Relaxed surfaces of TiSi2 (Cmcm)

Miller indices refer to the conventional cell with roughly a = 3.5 Å, b = 13.5 Å, c = 3.6 Å. A slab's termination, or an adsorbate's site, needn't be the most stable one. Unless it was free, the lattice is the bulk crystal's, which may come from another functional.

A (021) slab (12 Si and 6 Ti atoms), relaxed in RPBE:
18
Lattice="3.5689 0 0 -1.7845 7.7271 0 0 0 23.4123" pbc="T T F"
Si 0 5.241 7.364
Si 1.784 1.007 7.673
Ti 1.784 3.566 8.4
Ti 1.784 6.821 8.676
Si 0 1.722 9.221
Si 0 4.98 9.691
Si 0 7.238 10.515
Si 1.784 2.622 10.904
Ti 1.784 5.22 11.553
Ti 0 0.831 11.859
Si 0 3.429 12.508
Si 0 6.54 12.897
Si 1.784 1.071 13.721
Si 1.784 4.329 14.192
Ti 1.784 6.957 14.736
Ti 0 2.484 15.012
Si 0 5.044 15.74
Si 1.784 0.81 16.048

A (021) slab with Cl added as an adsorbate (1 Cl, 24 Si and 12 Ti atoms), relaxed in RPBE with the first 18 atoms held:
37
Lattice="7.1379 0 0 -1.7845 7.7271 0 0 0 23.4123" pbc="T T F"
Si 0 5.241 6.114
Si 3.569 5.241 6.114
Si 1.784 1.007 6.423
Si 5.353 1.007 6.423
Ti 1.784 3.566 7.15
Ti 5.353 3.566 7.15
Ti 1.784 6.821 7.426
Ti 5.353 6.821 7.426
Si 0 1.722 7.971
Si 3.569 1.722 7.971
Si 0 4.98 8.441
Si 3.569 4.98 8.441
Si 0 7.238 9.265
Si 3.569 7.238 9.265
Si 1.784 2.622 9.654
Si 5.353 2.622 9.654
Ti 1.784 5.22 10.303
Ti 5.353 5.22 10.303
Ti 0 0.831 10.603
Ti 3.568 0.835 10.609
Si 3.569 3.427 11.238
Si 0.001 3.425 11.257
Si -0.004 6.614 11.612
Si 3.574 6.578 11.621
Si 1.777 1.121 12.474
Si 5.361 1.123 12.46
Si 1.82 4.331 12.928
Si 5.319 4.331 12.923
Ti 1.812 6.991 13.441
Ti 5.325 7.001 13.471
Ti -0.001 2.517 13.81
Ti 3.569 2.5 13.757
Si -0.002 5.271 14.282
Si 3.572 5.08 14.494
Si 1.804 0.796 14.794
Si 5.332 0.804 14.782
Cl 0.001 3.941 16.019

A (021) slab with Cl added as an adsorbate (1 Cl, 24 Si and 12 Ti atoms), relaxed in RPBE with the first 18 atoms held:
37
Lattice="7.1379 0 0 -1.7845 7.7271 0 0 0 23.4123" pbc="T T F"
Si 0 5.241 6.114
Si 3.569 5.241 6.114
Si 1.784 1.007 6.423
Si 5.353 1.007 6.423
Ti 1.784 3.566 7.15
Ti 5.353 3.566 7.15
Ti 1.784 6.821 7.426
Ti 5.353 6.821 7.426
Si 0 1.722 7.971
Si 3.569 1.722 7.971
Si 0 4.98 8.441
Si 3.569 4.98 8.441
Si 0 7.238 9.265
Si 3.569 7.238 9.265
Si 1.784 2.622 9.654
Si 5.353 2.622 9.654
Ti 1.784 5.22 10.303
Ti 5.353 5.22 10.303
Ti 0.015 0.831 10.627
Ti 3.553 0.83 10.629
Si 0.006 3.428 11.261
Si 3.564 3.428 11.268
Si -0.001 6.569 11.628
Si 3.569 6.58 11.586
Si 5.354 1.125 12.468
Si 1.78 1.002 12.654
Si 1.78 4.334 12.886
Si 5.356 4.319 12.912
Ti 5.254 6.922 13.446
Ti 1.888 6.918 13.456
Ti 0.022 2.536 13.804
Ti 3.541 2.506 13.802
Si 3.584 5.046 14.418
Si -0.02 5.107 14.479
Si 5.36 0.825 14.783
Si -0.002 7.646 15.006
Cl 1.787 2.267 15.737

A (021) slab with Cl added as an adsorbate (1 Cl, 24 Si and 12 Ti atoms), relaxed in RPBE with the first 18 atoms held:
37
Lattice="7.1379 0 0 -1.7845 7.7271 0 0 0 23.4123" pbc="T T F"
Si 0 5.241 6.114
Si 3.569 5.241 6.114
Si 1.784 1.007 6.423
Si 5.353 1.007 6.423
Ti 1.784 3.566 7.15
Ti 5.353 3.566 7.15
Ti 1.784 6.821 7.426
Ti 5.353 6.821 7.426
Si 0 1.722 7.971
Si 3.569 1.722 7.971
Si 0 4.98 8.441
Si 3.569 4.98 8.441
Si 0 7.238 9.265
Si 3.569 7.238 9.265
Si 1.784 2.622 9.654
Si 5.353 2.622 9.654
Ti 1.784 5.22 10.303
Ti 5.353 5.22 10.303
Ti -0.002 0.83 10.612
Ti 3.571 0.829 10.611
Si 0.002 3.43 11.256
Si 3.568 3.432 11.26
Si 0.001 6.542 11.652
Si 3.567 6.547 11.652
Si 1.787 1.079 12.469
Si 5.352 1.06 12.501
Si 5.355 4.332 12.926
Si 1.779 4.339 12.959
Ti 1.782 6.965 13.489
Ti 5.353 6.964 13.481
Ti -0.023 2.479 13.756
Ti 3.595 2.487 13.759
Si -0.012 5.045 14.483
Si 3.581 5.065 14.459
Si 1.786 0.838 14.798
Si 5.356 0.902 14.954
Cl 5.346 0.335 17.004

A (021) slab with OH added as an adsorbate (1 H, 1 O, 24 Si and 12 Ti atoms), relaxed in RPBE with the first 18 atoms held:
38
Lattice="7.1379 0 0 -1.7845 7.7271 0 0 0 23.4123" pbc="T T F"
Si 0 5.241 6.114
Si 3.569 5.241 6.114
Si 1.784 1.007 6.423
Si 5.353 1.007 6.423
Ti 1.784 3.566 7.15
Ti 5.353 3.566 7.15
Ti 1.784 6.821 7.426
Ti 5.353 6.821 7.426
Si 0 1.722 7.971
Si 3.569 1.722 7.971
Si 0 4.98 8.441
Si 3.569 4.98 8.441
Si 0 7.238 9.265
Si 3.569 7.238 9.265
Si 1.784 2.622 9.654
Si 5.353 2.622 9.654
Ti 1.784 5.22 10.303
Ti 5.353 5.22 10.303
Ti 0 0.832 10.608
Ti 3.567 0.834 10.617
Si -0.005 3.425 11.248
Si 3.573 3.425 11.235
Si -0.006 6.615 11.616
Si 3.573 6.58 11.624
Si 1.773 1.12 12.486
Si 5.36 1.117 12.471
Si 1.823 4.331 12.872
Si 5.318 4.336 12.926
Ti 1.805 6.976 13.454
Ti 5.325 6.995 13.489
Ti 0 2.531 13.818
Ti 3.566 2.501 13.756
Si 0.012 5.239 14.292
Si 3.544 5.068 14.499
Si 1.802 0.8 14.811
Si 5.337 0.812 14.794
O 0.025 3.982 15.538
H 0.853 3.953 16.053

A (021) slab with OH added as an adsorbate (1 H, 1 O, 24 Si and 12 Ti atoms), relaxed in RPBE with the first 18 atoms held:
38
Lattice="7.1379 0 0 -1.7845 7.7271 0 0 0 23.4123" pbc="T T F"
Si 0 5.241 6.114
Si 3.569 5.241 6.114
Si 1.784 1.007 6.423
Si 5.353 1.007 6.423
Ti 1.784 3.566 7.15
Ti 5.353 3.566 7.15
Ti 1.784 6.821 7.426
Ti 5.353 6.821 7.426
Si 0 1.722 7.971
Si 3.569 1.722 7.971
Si 0 4.98 8.441
Si 3.569 4.98 8.441
Si 0 7.238 9.265
Si 3.569 7.238 9.265
Si 1.784 2.622 9.654
Si 5.353 2.622 9.654
Ti 1.784 5.22 10.303
Ti 5.353 5.22 10.303
Ti -0.004 0.826 10.617
Ti 3.573 0.825 10.616
Si 0 3.431 11.262
Si 3.569 3.43 11.257
Si 3.567 6.548 11.648
Si 0.001 6.573 11.612
Si 5.352 1.032 12.546
Si 1.786 1.115 12.477
Si 1.788 4.319 12.938
Si 5.349 4.353 12.884
Ti 1.717 6.938 13.475
Ti 5.423 6.948 13.475
Ti -0.052 2.504 13.773
Ti 3.619 2.515 13.769
Si -0.005 5.045 14.455
Si 3.572 5.071 14.489
Si 1.787 0.842 14.799
Si 5.35 0.299 14.934
O 5.351 2.128 15.271
H 5.352 2.469 16.181
